Relaxed structures from a DFT study of SiMe3(OH) adsorbed on bare C54-TiSi2(001)

They can include metastable forms and reference structures, such as a clean host or a free molecule. Learned potentials proposed many of the starting structures, and made any amorphous part.

A slab (3 C, 10 H, 1 O, 65 Si and 32 Ti atoms), relaxed in r2SCAN+rVV10 with the first 48 atoms held:
111
Lattice="12.5473 0 0 -1.763 12.492 0 0 0 27" pbc="T T F"
Si 4.962 0.254 5
Ti 2.242 0.781 5
Si 12.07 1.307 5
Si 9.447 1.816 5
Ti 6.727 2.342 5
Si 4.008 2.869 5
Si 1.384 3.377 5
Ti 11.212 3.904 5
Si 8.493 4.43 5
Si 5.869 4.939 5
Ti 3.15 5.465 5
Si 0.43 5.992 5
Si 10.354 6.5 5
Ti 7.635 7.027 5
Si 4.915 7.553 5
Si 2.292 8.062 5
Ti -0.428 8.588 5
Si 9.4 9.115 5
Si 6.776 9.623 5
Ti 4.057 10.15 5
Si 1.337 10.676 5
Si -1.286 11.184 5
Ti 8.542 11.711 5
Si 5.822 12.238 5
Ti 0 0 7.127
Si 9.828 0.527 7.127
Si 7.204 1.035 7.127
Ti 4.485 1.562 7.127
Si 1.765 2.088 7.127
Si 11.689 2.596 7.127
Ti 8.97 3.123 7.127
Si 6.25 3.65 7.127
Si 3.627 4.158 7.127
Ti 0.907 4.684 7.127
Si 10.735 5.211 7.127
Si 8.112 5.719 7.127
Ti 5.392 6.246 7.127
Si 2.673 6.773 7.127
Si 0.049 7.281 7.127
Ti 9.877 7.808 7.127
Si 7.157 8.334 7.127
Si 4.534 8.842 7.127
Ti 1.815 9.369 7.127
Si -0.905 9.896 7.127
Si 9.019 10.404 7.127
Ti 6.299 10.931 7.127
Si 3.58 11.457 7.127
Si 0.956 11.965 7.127
Ti 6.269 0 9.246
Ti 11.661 6.245 9.248
Ti 8.091 9.37 9.248
Si 3.54 0.583 9.297
Si 0.909 1.063 9.259
Ti 10.759 1.561 9.349
Si 8.055 2.051 9.252
Si 5.422 2.559 9.33
Ti 2.695 3.124 9.252
Si -0.038 3.703 9.286
Si 9.876 4.19 9.263
Ti 7.185 4.686 9.348
Si 4.491 5.161 9.275
Si 1.855 5.667 9.289
Si 8.932 6.825 9.289
Si 6.29 7.321 9.253
Ti 3.602 7.811 9.335
Si 0.905 8.3 9.263
Si 10.824 8.791 9.291
Si 5.354 9.949 9.283
Si 2.723 10.436 9.266
Ti 0.026 10.931 9.348
Si 9.877 11.42 9.262
Si 7.243 11.912 9.289
Si 11.285 0.034 11.395
Ti 8.602 0.734 11.388
Ti 0.341 2.377 11.382
Si 10.233 3.083 11.405
Si 7.721 3.156 11.361
Si 2.209 4.31 11.449
Ti 9.344 5.515 11.38
Si 6.668 6.233 11.368
Si 4.135 6.326 11.372
Ti 1.451 6.978 11.393
Ti 5.758 8.643 11.384
Si 3.072 9.312 11.401
Si 0.558 9.407 11.397
Ti 10.416 10.098 11.389
Ti 2.188 11.758 11.391
Si -0.509 12.449 11.395
Si 5.877 1.145 11.481
Si 3.074 1.929 11.476
Ti 5.005 3.876 11.51
Si -0.461 5.065 11.471
Si 11.265 7.426 11.472
Si 8.492 8.199 11.482
Si 7.665 10.558 11.466
Si 4.947 11.283 11.45
H 4.271 3.164 13.747
O 5.017 3.78 13.65
H 7.526 5.673 14.162
H 7.907 3.986 14.547
H 4.681 6.748 14.541
C 7.358 4.869 14.884
Si 5.552 4.508 15.093
C 4.56 6.05 15.374
H 3.494 5.827 15.467
H 7.783 5.188 15.84
H 5.819 2.328 16.229
H 4.878 6.556 16.288
C 5.25 3.241 16.419
H 4.193 2.973 16.487
H 5.551 3.625 17.397

A slab (3 C, 10 H, 1 O, 65 Si and 32 Ti atoms), relaxed in r2SCAN+rVV10 with the first 48 atoms held:
111
Lattice="12.5473 0 0 -1.763 12.492 0 0 0 27" pbc="T T F"
Si 4.962 0.254 5
Ti 2.242 0.781 5
Si 12.07 1.307 5
Si 9.447 1.816 5
Ti 6.727 2.342 5
Si 4.008 2.869 5
Si 1.384 3.377 5
Ti 11.212 3.904 5
Si 8.493 4.43 5
Si 5.869 4.939 5
Ti 3.15 5.465 5
Si 0.43 5.992 5
Si 10.354 6.5 5
Ti 7.635 7.027 5
Si 4.915 7.553 5
Si 2.292 8.062 5
Ti -0.428 8.588 5
Si 9.4 9.115 5
Si 6.776 9.623 5
Ti 4.057 10.15 5
Si 1.337 10.676 5
Si -1.286 11.184 5
Ti 8.542 11.711 5
Si 5.822 12.238 5
Ti 0 0 7.127
Si 9.828 0.527 7.127
Si 7.204 1.035 7.127
Ti 4.485 1.562 7.127
Si 1.765 2.088 7.127
Si 11.689 2.596 7.127
Ti 8.97 3.123 7.127
Si 6.25 3.65 7.127
Si 3.627 4.158 7.127
Ti 0.907 4.684 7.127
Si 10.735 5.211 7.127
Si 8.112 5.719 7.127
Ti 5.392 6.246 7.127
Si 2.673 6.773 7.127
Si 0.049 7.281 7.127
Ti 9.877 7.808 7.127
Si 7.157 8.334 7.127
Si 4.534 8.842 7.127
Ti 1.815 9.369 7.127
Si -0.905 9.896 7.127
Si 9.019 10.404 7.127
Ti 6.299 10.931 7.127
Si 3.58 11.457 7.127
Si 0.956 11.965 7.127
Ti 6.277 0.001 9.248
Ti -0.878 6.246 9.245
Ti 8.086 9.368 9.248
Si 3.533 0.58 9.29
Si 0.902 1.086 9.281
Ti 10.753 1.56 9.337
Si 8.063 2.056 9.262
Si 5.431 2.543 9.287
Ti 2.698 3.122 9.251
Si -0.03 3.683 9.329
Si 9.888 4.19 9.257
Ti 7.182 4.686 9.348
Si 4.484 5.184 9.259
Si 1.851 5.665 9.293
Si 8.934 6.825 9.29
Si 6.3 7.319 9.261
Ti 3.603 7.809 9.348
Si 0.905 8.304 9.265
Si 10.823 8.79 9.287
Si 5.352 9.948 9.29
Si 2.722 10.441 9.263
Ti 0.025 10.93 9.337
Si 9.884 11.421 9.256
Si 7.245 11.913 9.289
Si 11.26 0.027 11.373
Ti 8.595 0.732 11.381
Si 10.225 3.071 11.371
Si 7.712 3.165 11.401
Ti 5.051 3.87 11.381
Ti 9.339 5.508 11.388
Si 6.657 6.214 11.396
Si 4.142 6.293 11.394
Ti 1.44 6.978 11.389
Ti 5.76 8.643 11.388
Si 3.069 9.332 11.396
Si 0.555 9.424 11.399
Ti 10.416 10.101 11.388
Ti 2.173 11.761 11.394
Si -0.519 12.409 11.382
Si 5.847 1.181 11.469
Si 3.174 1.943 11.455
Ti 0.381 2.376 11.522
Si 2.317 4.325 11.468
Si -0.48 5.092 11.473
Si 11.235 7.454 11.453
Si 8.51 8.182 11.467
Si 7.685 10.541 11.478
Si 4.911 11.314 11.473
O 0.441 2.483 13.663
H 1.301 2.931 13.732
H 10.661 0.525 14.361
H 10.045 3.517 14.406
H 11.251 4.684 14.954
Si 12.116 2.373 15.121
H 10.38 12.395 15.085
C 11.376 0.676 15.175
C 10.82 3.7 15.155
H 10.844 0.521 16.117
H 10.336 3.734 16.135
H 1.632 1.88 16.4
H 1.309 3.619 16.369
C 0.843 2.633 16.451
H 0.388 2.571 17.442

A slab (3 C, 10 H, 1 O, 65 Si and 32 Ti atoms), relaxed in r2SCAN+rVV10 with the first 48 atoms held:
111
Lattice="12.5473 0 0 -1.763 12.492 0 0 0 27" pbc="T T F"
Si 4.962 0.254 5
Ti 2.242 0.781 5
Si 12.07 1.307 5
Si 9.447 1.816 5
Ti 6.727 2.342 5
Si 4.008 2.869 5
Si 1.384 3.377 5
Ti 11.212 3.904 5
Si 8.493 4.43 5
Si 5.869 4.939 5
Ti 3.15 5.465 5
Si 0.43 5.992 5
Si 10.354 6.5 5
Ti 7.635 7.027 5
Si 4.915 7.553 5
Si 2.292 8.062 5
Ti -0.428 8.588 5
Si 9.4 9.115 5
Si 6.776 9.623 5
Ti 4.057 10.15 5
Si 1.337 10.676 5
Si -1.286 11.184 5
Ti 8.542 11.711 5
Si 5.822 12.238 5
Ti 0 0 7.127
Si 9.828 0.527 7.127
Si 7.204 1.035 7.127
Ti 4.485 1.562 7.127
Si 1.765 2.088 7.127
Si 11.689 2.596 7.127
Ti 8.97 3.123 7.127
Si 6.25 3.65 7.127
Si 3.627 4.158 7.127
Ti 0.907 4.684 7.127
Si 10.735 5.211 7.127
Si 8.112 5.719 7.127
Ti 5.392 6.246 7.127
Si 2.673 6.773 7.127
Si 0.049 7.281 7.127
Ti 9.877 7.808 7.127
Si 7.157 8.334 7.127
Si 4.534 8.842 7.127
Ti 1.815 9.369 7.127
Si -0.905 9.896 7.127
Si 9.019 10.404 7.127
Ti 6.299 10.931 7.127
Si 3.58 11.457 7.127
Si 0.956 11.965 7.127
Ti 6.277 0.001 9.248
Ti -0.877 6.246 9.246
Ti 8.086 9.368 9.248
Si 3.534 0.579 9.289
Si 0.902 1.085 9.28
Ti 10.753 1.56 9.336
Si 8.063 2.056 9.262
Si 5.432 2.542 9.287
Ti 2.699 3.122 9.251
Si -0.03 3.683 9.33
Si 9.888 4.191 9.256
Ti 7.182 4.686 9.349
Si 4.484 5.184 9.259
Si 1.851 5.664 9.294
Si 8.934 6.825 9.29
Si 6.3 7.319 9.261
Ti 3.603 7.809 9.348
Si 0.905 8.303 9.265
Si 10.822 8.79 9.286
Si 5.352 9.948 9.29
Si 2.723 10.441 9.263
Ti 0.025 10.93 9.337
Si 9.884 11.421 9.256
Si 7.245 11.913 9.29
Si 11.26 0.029 11.373
Ti 8.596 0.732 11.382
Si 10.227 3.072 11.369
Si 7.713 3.165 11.401
Ti 5.052 3.87 11.381
Ti 9.339 5.508 11.388
Si 6.657 6.214 11.396
Si 4.141 6.292 11.394
Ti 1.44 6.978 11.389
Ti 5.761 8.643 11.388
Si 3.07 9.332 11.396
Si 0.555 9.425 11.399
Ti 10.416 10.101 11.388
Ti 2.173 11.761 11.394
Si -0.519 12.408 11.381
Si 5.848 1.181 11.469
Si 3.176 1.941 11.453
Ti 0.382 2.374 11.521
Si 2.318 4.324 11.469
Si -0.483 5.094 11.477
Si 11.233 7.455 11.452
Si 8.511 8.181 11.466
Si 7.686 10.541 11.478
Si 4.911 11.314 11.473
O 0.441 2.479 13.66
H 1.286 2.953 13.733
H 10.818 0.335 14.384
H 9.987 3.278 14.421
H 11.098 4.525 14.992
Si 12.141 2.289 15.125
H 10.601 12.323 15.066
C 11.539 0.538 15.181
C 10.743 3.507 15.175
H 11.045 0.335 16.135
H 10.256 3.487 16.154
H 1.704 1.958 16.381
C 0.856 2.644 16.444
H 1.239 3.665 16.365
H 0.418 2.538 17.439

A slab (3 C, 10 H, 1 O, 65 Si and 32 Ti atoms), relaxed in r2SCAN+rVV10 with the first 48 atoms held:
111
Lattice="12.5473 0 0 -1.763 12.492 0 0 0 27" pbc="T T F"
Si 4.962 0.254 5
Ti 2.242 0.781 5
Si 12.07 1.307 5
Si 9.447 1.816 5
Ti 6.727 2.342 5
Si 4.008 2.869 5
Si 1.384 3.377 5
Ti 11.212 3.904 5
Si 8.493 4.43 5
Si 5.869 4.939 5
Ti 3.15 5.465 5
Si 0.43 5.992 5
Si 10.354 6.5 5
Ti 7.635 7.027 5
Si 4.915 7.553 5
Si 2.292 8.062 5
Ti -0.428 8.588 5
Si 9.4 9.115 5
Si 6.776 9.623 5
Ti 4.057 10.15 5
Si 1.337 10.676 5
Si -1.286 11.184 5
Ti 8.542 11.711 5
Si 5.822 12.238 5
Ti 0 0 7.127
Si 9.828 0.527 7.127
Si 7.204 1.035 7.127
Ti 4.485 1.562 7.127
Si 1.765 2.088 7.127
Si 11.689 2.596 7.127
Ti 8.97 3.123 7.127
Si 6.25 3.65 7.127
Si 3.627 4.158 7.127
Ti 0.907 4.684 7.127
Si 10.735 5.211 7.127
Si 8.112 5.719 7.127
Ti 5.392 6.246 7.127
Si 2.673 6.773 7.127
Si 0.049 7.281 7.127
Ti 9.877 7.808 7.127
Si 7.157 8.334 7.127
Si 4.534 8.842 7.127
Ti 1.815 9.369 7.127
Si -0.905 9.896 7.127
Si 9.019 10.404 7.127
Ti 6.299 10.931 7.127
Si 3.58 11.457 7.127
Si 0.956 11.965 7.127
Ti 2.691 3.123 9.248
Ti -0.88 6.247 9.248
Ti 8.084 9.369 9.246
Ti 6.272 0.001 9.252
Si 3.539 0.581 9.286
Si 0.906 1.067 9.263
Ti 10.763 1.563 9.348
Si 8.069 2.038 9.276
Si 5.432 2.545 9.288
Si -0.038 3.703 9.29
Si 9.867 4.198 9.253
Ti 7.179 4.687 9.336
Si 4.482 5.176 9.263
Si 1.853 5.668 9.29
Si 8.931 6.826 9.284
Si 6.301 7.313 9.266
Ti 3.603 7.807 9.348
Si 0.907 8.296 9.262
Si 10.821 8.79 9.289
Si 5.355 9.951 9.297
Si 2.724 10.432 9.259
Ti 0.026 10.93 9.348
Si 9.87 11.42 9.252
Si 7.236 11.929 9.33
Si 11.296 0.033 11.361
Si 5.785 1.188 11.448
Ti 0.373 2.392 11.38
Si 10.247 3.109 11.368
Si 7.713 3.203 11.373
Ti 5.028 3.855 11.393
Ti 9.335 5.519 11.385
Si 6.649 6.189 11.4
Si 4.135 6.284 11.397
Ti 1.446 6.974 11.389
Ti 5.767 8.635 11.391
Si 3.068 9.325 11.394
Si 0.552 9.403 11.396
Ti 10.417 10.104 11.388
Ti 2.154 11.745 11.381
Si -0.501 12.451 11.403
Ti 8.58 0.751 11.51
Si 3.117 1.942 11.47
Si 2.294 4.302 11.473
Si -0.478 5.075 11.48
Si 11.242 7.434 11.466
Si 8.526 8.159 11.45
Si 7.694 10.514 11.482
Si 4.886 11.297 11.474
O 8.586 0.635 13.649
H 7.841 0.018 13.738
H 11.069 2.551 14.191
H 11.471 0.867 14.567
H 8.232 3.597 14.568
C 10.909 1.74 14.907
Si 9.106 1.355 15.101
H 7.025 2.647 15.437
C 8.091 2.882 15.383
H 11.325 2.06 15.866
H 7.614 11.654 16.206
H 8.373 3.375 16.317
C 8.804 0.069 16.409
H 5.985 12.288 16.466
H 9.098 0.438 17.394

A slab (3 C, 10 H, 1 O, 65 Si and 32 Ti atoms), relaxed in rev-vdW-DF2 with the first 48 atoms held:
111
Lattice="12.6175 0 0 -1.7729 12.5619 0 0 0 27.1512" pbc="T T F"
Si 4.99 0.255 5.028
Ti 2.255 0.785 5.028
Si 12.138 1.314 5.028
Si 9.5 1.826 5.028
Ti 6.765 2.355 5.028
Si 4.03 2.885 5.028
Si 1.392 3.396 5.028
Ti 11.275 3.926 5.028
Si 8.541 4.455 5.028
Si 5.902 4.967 5.028
Ti 3.168 5.496 5.028
Si 0.432 6.026 5.028
Si 10.412 6.536 5.028
Ti 7.678 7.066 5.028
Si 4.942 7.595 5.028
Si 2.305 8.107 5.028
Ti -0.43 8.636 5.028
Si 9.453 9.166 5.028
Si 6.814 9.677 5.028
Ti 4.08 10.207 5.028
Si 1.344 10.736 5.028
Si -1.293 11.247 5.028
Ti 8.59 11.777 5.028
Si 5.855 12.306 5.028
Ti 0 0 7.167
Si 9.883 0.53 7.167
Si 7.244 1.041 7.167
Ti 4.51 1.571 7.167
Si 1.775 2.1 7.167
Si 11.755 2.611 7.167
Ti 9.02 3.141 7.167
Si 6.285 3.67 7.167
Si 3.647 4.181 7.167
Ti 0.912 4.71 7.167
Si 10.795 5.24 7.167
Si 8.157 5.751 7.167
Ti 5.422 6.281 7.167
Si 2.688 6.811 7.167
Si 0.049 7.322 7.167
Ti 9.932 7.852 7.167
Si 7.197 8.381 7.167
Si 4.559 8.892 7.167
Ti 1.825 9.421 7.167
Si -0.91 9.951 7.167
Si 9.069 10.462 7.167
Ti 6.334 10.992 7.167
Si 3.6 11.521 7.167
Si 0.961 12.032 7.167
Ti 6.307 0.002 9.305
Si 3.565 0.581 9.335
Si 0.908 1.065 9.314
Si 8.117 2.056 9.33
Si 5.456 2.564 9.337
Ti 2.705 3.141 9.3
Si -0.031 3.721 9.338
Si 9.919 4.215 9.306
Si 4.511 5.211 9.316
Si 1.857 5.704 9.339
Ti -0.885 6.282 9.301
Si 8.988 6.861 9.333
Si 6.333 7.346 9.319
Si 0.915 8.35 9.314
Si 10.875 8.842 9.338
Ti 8.13 9.42 9.297
Si 5.394 10.004 9.347
Si 2.735 10.485 9.311
Si 9.93 11.489 9.305
Ti 10.823 1.571 9.39
Ti 7.22 4.714 9.378
Ti 3.623 7.851 9.392
Ti 0.027 10.991 9.393
Si 7.269 11.997 9.382
Si 11.348 0.048 11.428
Ti 0.381 2.395 11.432
Si 10.309 3.105 11.434
Si 7.743 3.241 11.44
Ti 5.044 3.883 11.447
Ti 9.398 5.543 11.439
Ti 1.449 7.023 11.444
Ti 5.808 8.675 11.445
Ti 10.466 10.165 11.442
Ti 2.179 11.808 11.435
Si 5.807 1.21 11.511
Si 3.142 1.944 11.532
Si 2.284 4.337 11.534
Si -0.455 5.09 11.539
Si 6.695 6.2 11.466
Si 4.154 6.341 11.463
Si 11.294 7.485 11.529
Si 8.585 8.195 11.514
Si 3.096 9.361 11.46
Si 0.55 9.477 11.462
Si 7.724 10.572 11.547
Si 4.935 11.351 11.537
Si -0.499 12.498 11.468
Ti 8.625 0.765 11.562
O 8.598 0.637 13.706
H 7.826 0.032 13.778
H 11.111 2.512 14.253
H 8.261 3.608 14.626
H 11.495 0.818 14.667
C 10.937 1.711 14.99
Si 9.118 1.35 15.179
H 7.042 2.675 15.523
C 8.117 2.899 15.457
H 11.353 2.046 15.954
H 7.584 11.697 16.281
H 8.419 3.4 16.39
C 8.79 0.055 16.486
H 5.948 12.356 16.534
H 9.085 0.42 17.481

A slab (3 C, 10 H, 1 O, 65 Si and 32 Ti atoms), relaxed in vdW-DF2 with the first 48 atoms held:
111
Lattice="12.8861 0 0 -1.8106 12.8293 0 0 0 27.729" pbc="T T F"
Si 5.096 0.261 5.135
Ti 2.303 0.802 5.135
Si 12.396 1.342 5.135
Si 9.702 1.865 5.135
Ti 6.909 2.405 5.135
Si 4.116 2.946 5.135
Si 1.421 3.468 5.135
Ti 11.515 4.009 5.135
Si 8.722 4.55 5.135
Si 6.028 5.072 5.135
Ti 3.235 5.613 5.135
Si 0.442 6.154 5.135
Si 10.634 6.676 5.135
Ti 7.841 7.217 5.135
Si 5.048 7.757 5.135
Si 2.354 8.28 5.135
Ti -0.44 8.82 5.135
Si 9.654 9.361 5.135
Si 6.959 9.883 5.135
Ti 4.166 10.424 5.135
Si 1.373 10.964 5.135
Si -1.321 11.486 5.135
Ti 8.773 12.027 5.135
Si 5.979 12.568 5.135
Ti 0 0 7.319
Si 10.093 0.541 7.319
Si 7.399 1.063 7.319
Ti 4.606 1.604 7.319
Si 1.813 2.144 7.319
Si 12.005 2.666 7.319
Ti 9.212 3.207 7.319
Si 6.419 3.749 7.319
Si 3.725 4.27 7.319
Ti 0.931 4.811 7.319
Si 11.025 5.352 7.319
Si 8.331 5.873 7.319
Ti 5.538 6.415 7.319
Si 2.745 6.956 7.319
Si 0.05 7.478 7.319
Ti 10.144 8.019 7.319
Si 7.35 8.559 7.319
Si 4.656 9.081 7.319
Ti 1.864 9.622 7.319
Si -0.929 10.163 7.319
Si 9.262 10.685 7.319
Ti 6.469 11.226 7.319
Si 3.677 11.766 7.319
Si 0.982 12.288 7.319
Si 10.077 4.282 9.449
Si 10.241 11.666 9.423
Ti 6.407 0.005 9.515
Si 3.583 0.607 9.542
Si 0.989 1.006 9.519
Ti 11.102 1.559 9.546
Si 5.554 2.665 9.465
Si 0.123 3.699 9.474
Si 4.718 5.352 9.485
Si 1.744 5.907 9.495
Si 9.185 7.007 9.465
Ti 3.71 8.008 9.509
Si 0.889 8.646 9.514
Si 11.136 8.979 9.492
Si 5.599 10.17 9.533
Si 2.79 10.635 9.478
Si 7.267 12.348 9.472
Si 8.342 2.151 9.567
Ti 2.783 3.252 9.615
Ti 7.399 4.807 9.573
Ti -0.899 6.379 9.571
Si 6.453 7.451 9.565
Ti 8.312 9.655 9.588
Ti 0.004 11.255 9.577
Si 3.253 5.76 11.349
Si 8.874 12.254 11.34
Si 11.412 3.707 11.398
Ti 2.506 12.057 11.529
Si 5.965 1.567 11.593
Ti 0.718 2.443 11.622
Ti 5.165 3.99 11.626
Ti 9.604 5.607 11.574
Ti 1.253 7.327 11.626
Si 3.311 9.473 11.629
Ti 10.668 10.279 11.613
Si 5.11 11.329 11.63
Si 8.142 3.308 11.711
Si 6.656 6.282 11.725
Si 11.259 7.762 11.747
Si 8.758 8.047 11.664
Ti 6.091 8.88 11.685
Si 0.823 9.948 11.719
Ti 8.482 0.697 11.784
Si -1.432 12.736 11.761
Si 3.509 1.677 11.865
Si -0.701 5.752 12.521
Si 2.727 3.737 12.65
Si 8.203 10.167 12.578
O 8.696 0.423 13.946
H 6.966 12.281 14.037
H 10.87 2.741 14.284
H 11.599 1.22 14.818
H 7.861 3.333 14.863
C 10.883 2.002 15.09
Si 9.175 1.285 15.386
H 6.872 2.161 15.745
C 7.87 2.601 15.674
H 11.254 2.501 15.991
H 8.094 12.008 16.511
H 8.071 3.138 16.607
C 7.377 12.803 16.736
H 6.391 12.346 16.862
H 9.474 0.412 17.696

A slab (3 C, 10 H, 1 O, 65 Si and 32 Ti atoms), relaxed in optB88-vdW with the first 48 atoms held:
111
Lattice="12.6778 0 0 -1.7814 12.6219 0 0 0 27.2808" pbc="T T F"
Si 5.014 0.257 5.052
Ti 2.265 0.789 5.052
Si 12.195 1.321 5.052
Si 9.545 1.835 5.052
Ti 6.797 2.366 5.052
Si 4.05 2.899 5.052
Si 1.398 3.412 5.052
Ti 11.329 3.945 5.052
Si 8.581 4.476 5.052
Si 5.93 4.99 5.052
Ti 3.183 5.522 5.052
Si 0.434 6.054 5.052
Si 10.462 6.568 5.052
Ti 7.714 7.1 5.052
Si 4.966 7.632 5.052
Si 2.316 8.146 5.052
Ti -0.433 8.677 5.052
Si 9.498 9.21 5.052
Si 6.847 9.723 5.052
Ti 4.099 10.256 5.052
Si 1.351 10.787 5.052
Si -1.299 11.3 5.052
Ti 8.631 11.833 5.052
Si 5.883 12.365 5.052
Ti 0 0 7.201
Si 9.93 0.532 7.201
Si 7.279 1.046 7.201
Ti 4.532 1.578 7.201
Si 1.783 2.11 7.201
Si 11.811 2.623 7.201
Ti 9.063 3.156 7.201
Si 6.315 3.688 7.201
Si 3.665 4.201 7.201
Ti 0.916 4.733 7.201
Si 10.847 5.265 7.201
Si 8.196 5.779 7.201
Ti 5.448 6.311 7.201
Si 2.701 6.843 7.201
Si 0.049 7.357 7.201
Ti 9.98 7.889 7.201
Si 7.231 8.421 7.201
Si 4.581 8.934 7.201
Ti 1.834 9.466 7.201
Si -0.914 9.999 7.201
Si 9.113 10.512 7.201
Ti 6.364 11.045 7.201
Si 3.617 11.576 7.201
Si 0.966 12.089 7.201
Si 3.6 0.597 9.349
Si 0.935 1.015 9.341
Si 5.497 2.588 9.344
Ti 2.733 3.156 9.341
Si 0.104 3.638 9.322
Si 9.873 4.261 9.335
Si 4.522 5.26 9.332
Si 10.918 8.911 9.344
Ti 8.15 9.475 9.314
Si 9.938 11.603 9.335
Ti 6.336 0.004 9.356
Ti 10.861 1.588 9.406
Si 8.169 2.065 9.411
Ti 7.257 4.74 9.434
Si 1.845 5.715 9.441
Si 9.02 6.922 9.378
Si 6.35 7.377 9.353
Ti 3.615 7.912 9.438
Si 0.893 8.403 9.38
Si 5.403 10.041 9.368
Si 2.73 10.555 9.35
Ti 0.028 11.031 9.399
Si 7.283 12.071 9.414
Ti 11.786 6.296 9.476
Si 11.285 3.795 11.211
Ti 5.171 3.965 11.428
Ti 10.405 10.284 11.439
Ti 2.179 11.944 11.44
Si 11.359 0.154 11.453
Si 5.843 1.388 11.48
Ti 0.651 2.308 11.472
Si 8.061 3.272 11.503
Ti 9.42 5.606 11.503
Si 6.678 6.247 11.503
Si 4.139 6.337 11.486
Ti 1.499 7.109 11.503
Ti 5.811 8.705 11.465
Si 3.095 9.502 11.527
Si 0.512 9.572 11.532
Si 7.722 10.638 11.546
Si 4.99 11.292 11.542
Si -0.578 12.399 11.486
Ti 8.521 0.674 11.635
Si 3.368 2.06 11.601
Si 11.026 7.819 11.557
Si 8.509 8.248 11.566
Si 2.401 4.344 11.681
Si -0.645 5.836 12.268
O 8.62 0.574 13.769
H 10.891 2.672 13.889
H 6.232 12.449 13.941
H 11.558 1.168 14.571
H 7.984 3.535 14.621
C 10.887 2.015 14.77
Si 9.165 1.431 15.161
C 7.983 2.839 15.47
H 6.956 2.475 15.608
H 11.297 2.588 15.613
H 8.005 11.938 16.305
H 8.269 3.398 16.371
C 9.133 0.167 16.536
H 6.338 12.405 16.711
H 9.481 0.611 17.478

The free adsorbate (3 C, 10 H, 1 O and 1 Si atoms), relaxed in optB88-vdW:
15
pbc="F F F"
Si 0.03 -0.003 -0.299
C -1.829 0.149 -0.217
H -2.176 0.178 0.824
H -2.314 -0.702 -0.71
H -2.171 1.065 -0.713
C 0.861 1.466 0.52
H 1.955 1.401 0.448
H 0.606 1.517 1.587
H 0.549 2.408 0.054
C 0.612 -1.584 0.526
H 0.352 -1.59 1.593
H 0.151 -2.465 0.063
H 1.701 -1.698 0.454
O 0.373 -0.034 -1.934
H 1.3 -0.108 -2.197

A slab (64 Si and 32 Ti atoms), relaxed in vdW-DF2 with the first 48 atoms held:
96
Lattice="12.8861 0 0 -1.8106 12.8293 0 0 0 27.729" pbc="T T F"
Si 5.096 0.261 5.135
Ti 2.303 0.802 5.135
Si 12.396 1.342 5.135
Si 9.702 1.865 5.135
Ti 6.909 2.405 5.135
Si 4.116 2.946 5.135
Si 1.421 3.468 5.135
Ti 11.515 4.009 5.135
Si 8.722 4.55 5.135
Si 6.028 5.072 5.135
Ti 3.235 5.613 5.135
Si 0.442 6.154 5.135
Si 10.634 6.676 5.135
Ti 7.841 7.217 5.135
Si 5.048 7.757 5.135
Si 2.354 8.28 5.135
Ti -0.44 8.82 5.135
Si 9.654 9.361 5.135
Si 6.959 9.883 5.135
Ti 4.166 10.424 5.135
Si 1.373 10.964 5.135
Si -1.321 11.486 5.135
Ti 8.773 12.027 5.135
Si 5.979 12.568 5.135
Ti 0 0 7.319
Si 10.093 0.541 7.319
Si 7.399 1.063 7.319
Ti 4.606 1.604 7.319
Si 1.813 2.144 7.319
Si 12.005 2.666 7.319
Ti 9.212 3.207 7.319
Si 6.419 3.749 7.319
Si 3.725 4.27 7.319
Ti 0.931 4.811 7.319
Si 11.025 5.352 7.319
Si 8.331 5.873 7.319
Ti 5.538 6.415 7.319
Si 2.745 6.956 7.319
Si 0.05 7.478 7.319
Ti 10.144 8.019 7.319
Si 7.35 8.559 7.319
Si 4.656 9.081 7.319
Ti 1.864 9.622 7.319
Si -0.929 10.163 7.319
Si 9.262 10.685 7.319
Ti 6.469 11.226 7.319
Si 3.677 11.766 7.319
Si 0.982 12.288 7.319
Si 10.212 11.676 9.44
Ti 6.425 0.004 9.528
Si 0.994 1.011 9.512
Ti 11.101 1.562 9.544
Si 5.549 2.666 9.473
Si 0.116 3.698 9.48
Si 10.085 4.281 9.451
Si 4.718 5.358 9.482
Si 1.738 5.917 9.493
Si 9.185 7.002 9.466
Ti 3.707 8.008 9.502
Si 0.888 8.652 9.516
Si 11.141 8.982 9.492
Si 5.593 10.172 9.542
Si 2.789 10.641 9.479
Si 7.322 12.329 9.451
Si 3.584 0.612 9.551
Si 8.342 2.174 9.551
Ti 2.78 3.255 9.614
Ti 7.403 4.801 9.58
Ti -0.901 6.382 9.571
Si 6.456 7.452 9.557
Ti 8.315 9.64 9.582
Ti 0 11.258 9.579
Si 3.247 5.774 11.342
Si 11.401 3.696 11.419
Ti 2.534 12.066 11.535
Si 8.929 12.336 11.467
Ti 8.444 0.642 11.631
Si 5.987 1.623 11.639
Ti 0.707 2.428 11.626
Ti 5.155 4.013 11.627
Ti 9.596 5.594 11.581
Ti 1.245 7.338 11.63
Si 3.34 9.479 11.62
Ti 10.657 10.277 11.607
Si 8.156 3.253 11.749
Si 6.657 6.279 11.716
Si 8.768 8.043 11.657
Ti 6.099 8.862 11.68
Si 0.85 9.964 11.725
Si 5.115 11.299 11.688
Si 11.254 7.759 11.758
Si -1.402 12.717 11.751
Si 3.529 1.688 11.872
Si -0.693 5.75 12.505
Si 8.181 10.189 12.52
Si 2.708 3.744 12.622
